Relaxed structures from a DFT study of F on O's site in amorphous InGaZnO4 of low density (5.53 g/cm³)

They can include metastable forms and reference structures, such as a clean host or a free molecule. Learned potentials proposed many of the starting structures, and made any amorphous part.

A periodic cell (1 F, 24 Ga, 24 In, 95 O and 24 Zn atoms, charge +1), relaxed in r2SCAN:
168
Lattice="13.19 0 0 0 13.19 0 0 0 13.19" pbc="T T T"
O 5.943 11.117 0.009
O 1.697 3.651 0.054
Zn 8.371 7.672 0.132
In 8.026 4.763 0.151
O 11.309 11.726 0.309
O 5.557 0.959 0.389
In 11.402 4.734 0.376
Zn 12.845 7.773 0.368
Ga 3.106 7.193 0.483
O 0.311 0.75 0.574
O 9.682 8.947 0.609
Ga 5.711 9.399 0.577
Zn 9.424 12.609 0.611
O 9.962 1.278 0.675
O 4.456 3.862 0.689
O 7.43 3.013 1.24
O 4.568 8.048 1.164
Zn 11.755 1.18 1.497
O 7.642 6.416 1.517
O 0.654 11.19 1.605
O 9.778 4.685 1.709
Zn 1.403 4.423 1.803
O 2.358 6.212 1.822
O 3.317 12.567 1.814
O 12.736 4.693 2.044
Ga 12.048 11.299 1.953
O 8.771 11.539 2.029
Zn 1.447 12.993 1.994
In 6.455 1.317 2.204
O 13.124 7.841 2.234
O 6.694 9.18 2.228
In 9.196 2.705 2.41
Ga 4.209 3.873 2.495
In 9.043 9.545 2.523
In 5.956 7.097 2.627
O 11.232 2.413 3.007
O 11.594 12.813 2.957
O 2.535 3.572 3.123
Ga 1.384 7.107 3.104
O 11.164 10.162 3.099
O 6.07 12.653 3.147
O 5.156 5.274 3.192
O 8.221 1.141 3.328
O 5.414 2.708 3.401
In 9.131 5.922 3.359
O 9.807 7.852 3.439
Ga 4.275 12.358 3.359
Zn 11.711 8.299 3.488
O 0.873 0.805 3.565
Ga 11.966 4.037 3.568
Ga 6.052 9.924 3.847
In 8.084 12.358 3.791
Zn 12.237 1.07 4.149
O 8.356 3.953 4.092
O 4.413 10.693 4.102
Ga 6.527 4.431 4.222
O 2.246 8.317 4.208
O 7.186 6.321 4.33
O 3.709 0.548 4.422
O 10.898 5.217 4.456
O 0.926 5.899 4.519
O 7.724 10.337 4.461
Zn 11.105 11.565 4.501
O 5.407 8.321 4.577
Zn 1.64 4.1 4.745
Ga 2.006 0.958 4.923
O 13.018 3.284 4.977
Zn 3.623 9.207 5.189
In 4.782 2.082 5.35
O 12.507 8.049 5.295
O 9.41 12.044 5.448
Zn 12.162 6.121 5.603
Zn 1.27 7.561 5.643
Ga 6.511 7.36 5.741
O 5.863 3.761 5.813
O 2.507 2.576 5.9
O 11.648 1.084 5.988
Zn 9.045 3.79 6.044
O 12.105 11.012 6
O 1.764 12.907 6.271
O 7.946 8.25 6.488
Ga 12.234 2.764 6.592
In 8.362 10.359 6.613
In 9.886 0.363 6.811
O 8.632 2.017 6.887
O 8.168 5.343 6.852
In 11.848 9.088 6.93
O 4.953 0.841 6.994
O 5.437 6.612 6.993
O 10.769 6.809 7.137
O 3.439 9.599 7.121
O 10.787 3.72 7.183
In 0.184 11.969 7.238
Zn 6.307 4.905 7.32
O 6.578 11.175 7.267
O 13.07 5.295 7.36
Ga 8.914 6.927 7.389
O 1.364 7.563 7.494
Ga 2 2.845 7.706
In 3.264 12.999 7.72
O 10.031 9.634 7.758
O 0.256 2.264 7.956
Ga 11.35 5.264 8.034
O 0.288 9.993 8.125
O 2.413 4.503 8.243
Ga 2.047 9.106 8.202
Zn 5.131 10.233 8.205
Zn 6.884 12.756 8.204
O 8.93 12.479 8.319
Ga 1.31 5.973 8.423
F 11.728 13.002 8.354
Zn 5.183 2.059 8.509
Zn 4.946 7.364 8.701
O 3.108 1.755 8.795
O 5.487 3.923 8.841
In 8.28 2.296 8.914
O 1.323 12.644 8.943
O 4.026 11.641 9.026
O 8.896 7.334 9.19
O 6.632 1.082 9.263
O 3.197 6.737 9.41
O 5.827 8.925 9.375
O 8.244 4.24 9.521
Zn 3.866 4.878 9.541
Ga 9.955 8.918 9.49
In 13.168 0.924 9.62
O 11.684 8.191 9.849
O 11.214 5.277 9.851
O 5.93 6.271 10.092
O 1.947 9.172 10.079
O 0.763 6.418 10.206
In 9.961 12.532 10.164
O 9.487 1.393 10.273
Ga 6.599 4.613 10.254
In 12.993 9.856 10.302
O 11.075 10.752 10.312
Zn 9.429 5.329 10.634
In 7.24 7.859 10.55
In 2.678 11.617 10.587
Ga 2.983 1.823 10.684
Ga 12.179 6.6 10.687
Ga 2.262 7.37 10.916
O 8.838 9.384 10.879
O 1.156 1.946 10.999
O 3.711 3.476 11.008
O 11.762 0.492 11.09
O 3.476 0.258 11.432
O 0.716 11.472 11.43
O 6.646 3.964 11.924
O 8.349 6.389 11.864
In 10.372 2.107 11.955
O 8.988 11.881 12.006
Zn 7.521 10.642 12.084
O 9.779 4.092 12.23
O 3.241 6.124 12.162
In 10.478 10.106 12.298
O 12.563 9.336 12.432
Zn 12.695 12.627 12.43
O 12.043 6.391 12.505
O 6.867 8.749 12.503
O 3.225 10.842 12.477
Ga 3.272 4.325 12.572
Ga 0.613 2.295 12.729
O 1.821 8.159 12.72
O 12.104 2.895 12.869
Zn 5.832 2.682 12.951
In 1.347 10.216 13.11
In 4.372 12.51 13.17

A periodic cell (1 F, 24 Ga, 24 In, 95 O and 24 Zn atoms, charge +1), relaxed in HSE06:
168
Lattice="13.19 0 0 0 13.19 0 0 0 13.19" pbc="T T T"
O 1.697 3.647 0.06
Zn 8.388 7.668 0.109
In 8.017 4.76 0.152
O 11.319 11.716 0.309
O 5.6 0.938 0.385
In 11.396 4.736 0.382
Zn 12.826 7.781 0.374
Ga 3.113 7.201 0.482
O 0.296 0.765 0.571
O 9.684 8.962 0.586
Ga 5.733 9.384 0.566
Zn 9.432 12.594 0.609
O 9.973 1.268 0.678
O 4.441 3.829 0.686
O 4.594 8.032 1.147
O 7.441 3.016 1.247
Zn 11.746 1.154 1.518
O 7.652 6.412 1.502
O 0.663 11.193 1.579
O 9.782 4.682 1.72
Zn 1.406 4.452 1.795
O 2.347 6.247 1.826
O 3.335 12.587 1.809
Ga 12.064 11.297 1.949
O 12.731 4.679 2.033
O 8.782 11.534 2.048
Zn 1.454 12.999 1.987
In 6.464 1.32 2.203
O 13.114 7.846 2.24
O 6.707 9.17 2.218
In 9.195 2.712 2.419
Ga 4.215 3.862 2.489
In 9.062 9.547 2.495
In 5.974 7.085 2.607
O 11.228 2.422 3.006
O 11.622 12.81 2.96
O 2.541 3.607 3.121
Ga 1.377 7.13 3.113
O 11.172 10.171 3.098
O 5.188 5.259 3.152
O 6.076 12.671 3.156
O 8.232 1.128 3.303
In 9.13 5.923 3.349
O 5.403 2.688 3.392
O 9.796 7.855 3.408
Ga 4.286 12.361 3.353
Zn 11.704 8.304 3.495
O 0.886 0.794 3.58
Ga 11.959 4.05 3.562
Ga 6.051 9.905 3.829
In 8.076 12.356 3.79
Zn 12.25 1.094 4.147
O 8.353 3.951 4.096
O 4.422 10.689 4.075
Ga 6.532 4.43 4.213
O 2.214 8.335 4.233
O 7.187 6.316 4.314
O 3.711 0.536 4.427
O 10.895 5.238 4.43
O 0.912 5.91 4.508
O 7.7 10.349 4.465
Zn 11.103 11.579 4.496
O 5.404 8.309 4.553
Zn 1.625 4.108 4.736
Ga 2.015 0.939 4.937
O 13.001 3.295 4.976
Zn 3.615 9.219 5.18
In 4.764 2.087 5.336
O 12.473 8.062 5.325
O 9.397 12.038 5.451
Zn 12.097 6.14 5.635
Ga 6.497 7.347 5.723
Zn 1.237 7.535 5.653
O 5.832 3.766 5.785
O 2.494 2.569 5.898
O 11.622 1.102 5.975
O 12.123 11.062 6.002
Zn 9.018 3.776 6.074
O 1.783 12.901 6.292
O 7.941 8.227 6.46
Ga 12.224 2.765 6.589
In 8.345 10.317 6.578
In 9.886 0.358 6.8
O 8.64 2.004 6.924
O 8.126 5.327 6.856
In 11.848 9.165 6.909
O 4.923 0.87 6.983
O 5.423 6.625 6.982
O 10.73 6.765 7.144
O 3.44 9.6 7.126
O 10.787 3.718 7.187
Zn 6.257 4.903 7.306
O 6.625 11.153 7.324
In 0.214 11.97 7.256
O 13.05 5.315 7.379
Ga 8.888 6.902 7.379
O 1.4 7.55 7.498
Ga 1.996 2.843 7.702
O 10.025 9.631 7.74
In 3.274 13.015 7.734
O 0.251 2.27 7.951
Ga 11.338 5.252 8.055
O 0.289 9.994 8.117
O 2.39 4.5 8.244
Ga 2.052 9.098 8.202
Zn 5.13 10.236 8.229
Zn 6.953 12.728 8.259
F 11.771 13.017 8.337
Ga 1.295 5.972 8.433
O 8.982 12.542 8.361
Zn 5.195 2.052 8.507
Zn 4.948 7.354 8.713
O 3.101 1.761 8.8
O 5.478 3.92 8.847
In 8.296 2.256 8.947
O 4.005 11.646 9.03
O 1.329 12.663 8.952
O 8.87 7.347 9.164
O 6.633 1.074 9.268
O 3.202 6.724 9.434
O 5.824 8.917 9.39
O 8.243 4.196 9.536
Zn 3.846 4.859 9.541
Ga 9.949 8.891 9.467
In 13.179 0.94 9.616
O 11.205 5.286 9.866
O 11.674 8.197 9.867
O 5.962 6.264 10.077
O 1.924 9.155 10.071
O 0.754 6.42 10.213
In 9.993 12.546 10.195
O 9.461 1.383 10.345
Ga 6.602 4.602 10.251
In 12.996 9.851 10.301
O 11.103 10.776 10.324
In 7.247 7.852 10.542
In 2.678 11.655 10.597
Ga 2.98 1.826 10.687
Zn 9.425 5.28 10.655
Ga 12.174 6.604 10.698
Ga 2.256 7.368 10.919
O 8.861 9.376 10.866
O 1.16 1.933 11.009
O 3.699 3.474 11.016
O 11.777 0.508 11.075
O 3.497 0.273 11.435
O 0.723 11.466 11.421
O 6.638 3.973 11.929
O 8.353 6.379 11.855
In 10.376 2.112 11.982
O 9.001 11.864 12.006
Zn 7.523 10.636 12.066
O 3.226 6.117 12.179
O 9.767 4.083 12.263
In 10.491 10.105 12.278
O 12.576 9.338 12.428
Zn 12.696 12.628 12.419
O 12.03 6.392 12.515
O 6.882 8.747 12.486
O 3.216 10.877 12.47
Ga 3.266 4.321 12.577
Ga 0.602 2.306 12.728
O 1.849 8.178 12.714
O 12.108 2.934 12.817
Zn 5.838 2.676 12.957
In 1.354 10.219 13.089
O 5.934 11.098 13.182
In 4.389 12.511 13.171

A periodic cell (1 F, 24 Ga, 24 In, 95 O and 24 Zn atoms, charge -1), relaxed in r2SCAN:
168
Lattice="13.19 0 0 0 13.19 0 0 0 13.19" pbc="T T T"
O 5.936 11.088 0.02
In 8.018 4.761 0.12
Zn 8.362 7.667 0.142
O 5.631 0.922 0.328
Zn 12.942 7.768 0.344
O 11.346 11.749 0.315
In 11.402 4.742 0.362
O 0.301 0.734 0.523
Ga 3.085 7.172 0.491
O 4.384 3.754 0.648
O 9.662 8.953 0.612
Ga 5.679 9.374 0.583
Zn 9.451 12.616 0.658
O 9.932 1.285 0.783
O 7.429 3.028 1.235
O 4.546 8.026 1.186
Zn 11.778 1.222 1.482
O 7.64 6.405 1.516
O 0.701 11.204 1.597
Zn 1.399 4.407 1.735
O 9.77 4.692 1.691
O 2.344 6.203 1.836
O 3.331 12.643 1.754
O 12.747 4.711 2.008
Ga 12.094 11.334 1.958
Zn 1.447 13.038 1.967
O 8.788 11.57 2.086
In 6.474 1.316 2.167
O 13.138 7.833 2.232
O 6.705 9.158 2.211
In 9.2 2.722 2.435
Ga 4.197 3.812 2.465
In 9.069 9.585 2.532
In 5.948 7.079 2.623
O 11.247 2.449 3.008
O 11.625 12.836 2.973
O 2.51 3.586 3.078
O 5.193 5.209 3.115
Ga 1.399 7.122 3.129
O 11.199 10.203 3.119
O 6.085 12.668 3.128
In 9.129 5.947 3.339
Ga 4.286 12.37 3.287
O 8.194 1.185 3.374
O 5.353 2.622 3.381
O 9.8 7.889 3.447
Ga 11.98 4.079 3.543
Zn 11.722 8.318 3.464
O 0.901 0.818 3.574
Ga 6.067 9.911 3.816
In 8.092 12.399 3.833
O 4.424 10.685 3.973
Zn 12.266 1.11 4.15
O 8.367 3.988 4.107
Ga 6.528 4.415 4.213
O 2.255 8.365 4.195
O 10.964 5.358 4.337
O 7.158 6.322 4.321
O 7.728 10.354 4.441
O 3.677 0.424 4.472
O 0.978 5.937 4.555
O 5.396 8.329 4.568
Zn 11.185 11.623 4.555
Zn 1.657 4.097 4.732
Ga 1.98 0.877 4.998
O 13.012 3.344 4.959
Zn 3.618 9.283 5.154
O 12.54 8.123 5.272
In 4.766 1.998 5.358
Zn 12.228 6.175 5.532
O 9.415 12.081 5.486
Ga 6.467 7.337 5.745
Zn 1.277 7.656 5.69
O 2.53 2.553 5.843
O 5.823 3.724 5.77
O 11.578 1.151 5.952
O 12.123 11.108 6.097
Zn 8.979 3.836 6.151
O 1.712 12.908 6.379
O 7.869 8.27 6.502
Ga 12.164 2.816 6.564
In 8.37 10.367 6.559
In 9.836 0.465 6.843
O 4.947 0.664 6.942
O 8.558 2.093 6.931
O 8.064 5.399 6.87
O 5.35 6.574 6.947
In 11.75 9.139 6.876
O 10.833 3.991 6.99
O 3.511 10.034 6.987
O 10.704 6.953 7.088
O 6.623 11.158 7.243
Zn 6.212 4.852 7.311
O 13.118 5.712 7.35
Ga 8.862 6.962 7.396
In 3.498 12.327 7.37
O 1.855 7.762 7.458
In 0.102 12.07 7.543
Ga 1.987 2.814 7.65
O 9.959 9.7 7.783
O 0.205 2.474 7.898
Ga 11.409 5.446 7.978
O 2.389 4.53 8.087
Ga 2.029 9.492 8.19
O 0.072 9.822 8.173
Zn 5.327 10.167 8.304
Zn 6.64 12.71 8.302
Ga 1.478 6.158 8.37
O 8.901 12.69 8.44
Zn 5.001 1.883 8.527
F 10.815 1.594 8.634
O 1.957 11.447 8.629
O 3.003 1.678 8.74
Zn 4.901 7.229 8.707
O 5.422 3.807 8.804
In 8.336 2.066 9.023
O 4.587 11.8 9.132
O 8.89 7.344 9.195
O 6.524 1.09 9.29
In 12.79 0.915 9.372
O 8.271 4.076 9.534
Zn 3.774 4.69 9.475
O 3.213 6.577 9.476
O 5.72 8.788 9.456
Ga 9.91 8.962 9.513
O 11.205 5.323 9.789
O 6.052 6.169 9.956
O 11.58 8.224 10.007
O 0.751 6.513 10.146
O 2.015 9.143 10.101
Ga 6.595 4.469 10.17
In 12.978 9.865 10.305
O 11.016 10.784 10.344
In 9.802 12.556 10.326
In 2.914 11.511 10.503
Ga 2.787 1.728 10.587
Zn 9.407 5.286 10.57
In 7.234 7.782 10.561
Ga 12.178 6.608 10.678
O 8.922 1.231 10.812
O 0.943 1.802 10.868
Ga 2.263 7.385 10.903
O 8.727 9.407 10.857
O 3.56 3.376 10.967
O 11.562 0.508 11.105
O 0.763 11.505 11.347
O 3.383 0.232 11.422
O 6.56 4.022 11.92
O 8.391 6.386 11.865
In 10.273 2.091 12.031
Zn 7.495 10.557 12.098
O 8.972 11.769 12.149
O 9.786 4.115 12.211
O 3.21 6.093 12.184
In 10.5 10.107 12.326
Zn 12.687 12.641 12.308
Ga 3.223 4.273 12.524
O 12.116 6.371 12.5
O 6.81 8.667 12.517
O 12.591 9.369 12.457
O 3.288 10.801 12.45
Ga 0.539 2.256 12.615
O 1.817 8.169 12.744
Zn 5.831 2.653 12.894
O 12.044 2.848 12.931
In 1.361 10.277 13.045
In 4.383 12.521 13.117
O 1.613 3.627 13.154

A periodic cell (1 F, 24 Ga, 24 In, 95 O and 24 Zn atoms, charge -1), relaxed in HSE06:
168
Lattice="13.19 0 0 0 13.19 0 0 0 13.19" pbc="T T T"
O 5.92 11.07 0.005
In 8.009 4.752 0.118
Zn 8.371 7.661 0.127
O 5.632 0.915 0.342
Zn 12.933 7.776 0.346
O 11.341 11.738 0.316
In 11.393 4.741 0.362
O 0.288 0.75 0.527
Ga 3.083 7.183 0.496
O 9.653 8.973 0.591
Ga 5.698 9.359 0.575
Zn 9.447 12.601 0.649
O 4.37 3.756 0.652
O 9.934 1.277 0.774
O 7.429 3.028 1.24
O 4.567 8.01 1.172
Zn 11.764 1.201 1.495
O 7.642 6.396 1.502
O 0.697 11.207 1.571
Zn 1.392 4.433 1.733
O 9.768 4.687 1.691
O 2.327 6.236 1.842
O 3.338 12.633 1.753
O 12.732 4.702 2.001
Ga 12.097 11.335 1.956
Zn 1.45 13.038 1.968
O 8.791 11.564 2.094
In 6.47 1.322 2.173
O 13.127 7.84 2.238
O 6.71 9.144 2.207
In 9.194 2.723 2.431
Ga 4.196 3.812 2.467
In 9.082 9.586 2.511
In 5.961 7.066 2.608
O 11.235 2.456 3.002
O 11.648 12.839 2.973
O 2.509 3.622 3.078
O 5.21 5.202 3.1
Ga 1.384 7.138 3.143
O 11.2 10.215 3.123
O 6.089 12.682 3.136
O 8.201 1.172 3.345
In 9.125 5.944 3.323
Ga 4.295 12.368 3.284
O 5.338 2.612 3.376
O 9.79 7.886 3.405
Ga 11.967 4.088 3.539
Zn 11.715 8.328 3.469
O 0.914 0.801 3.595
Ga 6.069 9.892 3.807
In 8.086 12.397 3.826
O 4.437 10.681 3.962
Zn 12.279 1.138 4.146
O 8.361 3.986 4.096
Ga 6.531 4.415 4.211
O 2.229 8.369 4.226
O 10.946 5.362 4.325
O 7.158 6.317 4.308
O 7.714 10.362 4.44
O 3.683 0.424 4.459
O 0.947 5.947 4.553
O 5.397 8.319 4.558
Zn 11.185 11.639 4.556
Zn 1.636 4.102 4.727
O 12.994 3.338 4.949
Ga 1.995 0.859 5.012
Zn 3.611 9.293 5.147
O 12.508 8.142 5.296
In 4.753 1.996 5.351
O 9.401 12.082 5.482
Zn 12.154 6.203 5.562
Ga 6.464 7.326 5.734
Zn 1.248 7.626 5.707
O 2.526 2.545 5.845
O 5.809 3.714 5.752
O 11.571 1.151 5.948
O 12.131 11.16 6.112
Zn 8.984 3.829 6.158
O 1.742 12.89 6.39
O 7.878 8.25 6.472
In 8.367 10.336 6.533
Ga 12.166 2.807 6.564
In 9.845 0.457 6.839
O 4.919 0.668 6.929
O 8.581 2.08 6.945
O 8.05 5.383 6.864
O 5.358 6.579 6.949
In 11.768 9.207 6.872
O 10.847 3.987 6.992
O 3.505 10.039 6.995
O 10.692 6.913 7.09
Zn 6.191 4.843 7.299
O 6.667 11.14 7.283
O 13.11 5.723 7.366
Ga 8.856 6.941 7.379
In 3.517 12.307 7.381
O 1.836 7.769 7.473
In 0.131 12.093 7.559
Ga 1.994 2.816 7.651
O 9.961 9.683 7.763
O 0.215 2.466 7.888
Ga 11.411 5.433 7.997
O 2.375 4.535 8.088
Ga 2.03 9.496 8.201
O 0.075 9.853 8.178
Zn 5.347 10.181 8.346
Zn 6.73 12.704 8.314
Ga 1.469 6.163 8.383
Zn 5.014 1.867 8.522
O 8.939 12.7 8.451
F 10.84 1.596 8.633
O 1.969 11.45 8.645
Zn 4.909 7.215 8.724
O 3.011 1.705 8.756
O 5.419 3.805 8.81
In 8.353 2.069 9.026
O 4.58 11.798 9.148
O 8.873 7.348 9.168
O 6.552 1.091 9.268
In 12.801 0.924 9.38
O 8.262 4.065 9.54
Zn 3.76 4.679 9.474
O 3.207 6.576 9.487
O 5.745 8.773 9.457
Ga 9.908 8.932 9.491
O 11.201 5.334 9.803
O 6.059 6.162 9.973
O 11.583 8.231 10.006
O 1.987 9.132 10.103
Ga 6.589 4.461 10.175
O 0.746 6.503 10.161
In 12.976 9.875 10.304
In 9.829 12.566 10.332
O 11.034 10.805 10.353
In 2.91 11.547 10.509
Ga 2.788 1.739 10.596
Zn 9.408 5.249 10.587
In 7.247 7.768 10.557
Ga 12.175 6.616 10.688
O 8.954 1.236 10.8
O 8.755 9.39 10.85
O 0.949 1.8 10.878
Ga 2.252 7.385 10.906
O 3.55 3.385 10.983
O 11.574 0.518 11.104
O 0.759 11.504 11.348
O 3.396 0.247 11.427
O 6.569 4.005 11.92
O 8.393 6.373 11.861
In 10.277 2.088 12.039
Zn 7.497 10.553 12.083
O 8.973 11.766 12.13
O 9.773 4.099 12.232
O 3.191 6.098 12.199
In 10.502 10.107 12.305
Zn 12.683 12.641 12.314
O 12.592 9.371 12.448
O 3.272 10.829 12.437
Ga 3.209 4.281 12.533
O 12.095 6.375 12.508
O 6.823 8.668 12.502
Ga 0.529 2.266 12.617
O 1.825 8.185 12.749
Zn 5.817 2.656 12.912
O 12.041 2.874 12.892
In 1.361 10.279 13.028
In 4.388 12.519 13.122
O 1.61 3.625 13.164

A periodic cell (24 Ga, 24 In, 96 O and 24 Zn atoms), relaxed in r2SCAN:
168
Lattice="13.19 0 0 0 13.19 0 0 0 13.19" pbc="T T T"
O 1.675 3.643 0.006
In 8.051 4.735 0.169
Zn 8.536 7.624 0.222
O 5.705 0.871 0.322
O 11.326 11.703 0.331
In 11.42 4.689 0.364
Ga 3.158 7.185 0.446
O 0.347 0.725 0.542
Zn 12.095 7.922 0.531
Ga 5.788 9.358 0.63
Zn 9.448 12.597 0.618
O 9.956 1.26 0.688
O 4.44 3.715 0.679
O 10.033 8.77 0.651
O 4.646 7.991 1.172
O 7.438 3.024 1.275
Zn 11.792 1.235 1.436
O 7.696 6.411 1.577
O 0.691 11.171 1.615
Zn 1.427 4.478 1.741
O 9.793 4.681 1.707
O 2.3 6.297 1.783
O 3.362 12.689 1.786
O 12.758 4.723 2.019
Ga 12.088 11.295 1.968
O 8.728 11.478 1.99
Zn 1.473 13.003 1.955
In 6.49 1.304 2.181
O 12.955 7.868 2.231
O 6.743 9.165 2.292
In 9.225 2.702 2.42
Ga 4.24 3.791 2.489
In 9.079 9.52 2.506
In 5.973 7.074 2.677
O 11.597 12.816 2.93
O 11.274 2.445 2.968
Ga 1.279 7.183 3.025
O 2.539 3.624 3.075
O 5.23 5.19 3.143
O 11.144 10.178 3.099
O 6.085 12.694 3.19
O 8.271 1.105 3.277
Ga 4.29 12.408 3.325
O 5.373 2.596 3.42
In 9.128 5.913 3.38
O 0.898 0.866 3.498
Ga 12.002 4.065 3.545
O 9.768 7.865 3.503
Zn 11.675 8.338 3.602
In 8.102 12.341 3.793
Ga 6.045 9.894 3.905
O 4.405 10.704 3.971
Zn 12.259 1.071 4.081
O 8.377 3.947 4.121
O 2.142 8.426 4.107
Ga 6.549 4.411 4.265
O 10.93 5.256 4.42
O 7.163 6.312 4.394
O 3.65 0.436 4.525
O 0.947 5.954 4.468
O 7.686 10.378 4.536
Zn 11.083 11.606 4.488
O 5.348 8.321 4.606
Zn 1.685 4.151 4.709
Ga 1.951 0.982 4.93
O 13.061 3.38 4.972
Zn 3.352 9.517 5.077
O 12.536 8.045 5.333
In 4.772 1.996 5.386
O 9.418 12.086 5.459
Zn 12.221 6.106 5.574
Zn 1.305 7.579 5.609
O 5.855 3.704 5.823
Ga 6.466 7.398 5.78
O 11.643 1.157 5.876
O 2.542 2.605 5.854
O 12.073 10.961 5.943
Zn 9.108 3.798 6.099
O 1.571 13.024 6.305
O 7.895 8.281 6.55
Ga 12.257 2.771 6.551
In 8.356 10.433 6.671
In 10.024 0.325 6.905
O 8.767 2.012 6.925
O 8.165 5.326 6.886
In 11.747 9.071 6.908
O 2.947 10.303 6.864
O 4.927 0.679 6.994
O 10.889 3.842 7.136
O 5.451 6.611 7.062
O 10.726 6.872 7.13
Zn 6.299 4.873 7.322
O 6.519 11.158 7.31
In 0.008 12.001 7.282
O 13.132 5.584 7.37
Ga 8.873 6.936 7.418
O 1.81 7.639 7.398
In 3.252 12.574 7.48
Ga 2.026 2.832 7.673
O 9.983 9.652 7.798
O 0.265 2.337 7.923
Ga 11.424 5.374 8.034
Ga 1.957 9.332 8.079
O 0.134 9.947 8.114
Zn 6.844 12.832 8.114
O 2.415 4.522 8.197
O 8.841 12.401 8.266
Ga 1.453 6.103 8.401
O 11.647 13.05 8.355
Zn 5.071 1.964 8.521
O 3.093 1.73 8.748
Zn 5.443 10.384 8.681
O 5.489 3.879 8.841
Zn 5.02 7.32 8.797
In 8.284 2.285 8.913
O 1.355 12.541 8.942
O 4.117 11.668 9.12
O 6.61 1.123 9.229
O 8.901 7.326 9.225
In 13.112 0.875 9.523
Zn 3.84 4.792 9.534
O 3.266 6.684 9.461
Ga 9.966 8.911 9.518
O 8.269 4.218 9.554
O 5.834 8.867 9.61
O 11.274 5.288 9.851
O 11.678 8.169 9.867
O 1.988 9.268 9.961
In 10.087 12.53 10.013
O 6.022 6.247 10.145
Ga 6.602 4.554 10.25
O 0.805 6.541 10.176
O 9.449 1.333 10.273
In 12.998 9.825 10.287
O 11.069 10.702 10.287
Ga 2.928 1.798 10.609
In 2.63 11.655 10.578
Zn 9.491 5.27 10.652
Ga 12.227 6.613 10.72
In 7.33 7.788 10.685
O 1.097 1.922 10.923
Ga 2.334 7.444 10.886
O 8.869 9.351 10.939
O 3.701 3.426 10.993
O 11.762 0.494 11.13
O 3.44 0.29 11.446
O 0.674 11.428 11.436
In 10.372 2.032 11.945
O 6.644 3.964 11.947
O 8.464 6.357 11.939
O 9.039 11.859 12.002
Zn 7.544 10.67 12.113
O 9.795 4.019 12.23
O 3.292 6.061 12.182
In 10.482 10.15 12.275
O 12.569 9.304 12.431
Zn 12.702 12.611 12.426
O 11.942 6.4 12.521
O 3.176 10.915 12.485
Ga 3.288 4.274 12.564
O 2.082 8.257 12.581
Ga 0.621 2.262 12.672
O 7.051 8.728 12.65
Zn 5.855 2.623 12.918
O 12.103 2.822 12.932
In 1.324 10.158 13.097
In 4.382 12.512 13.131
O 5.923 11.052 13.161
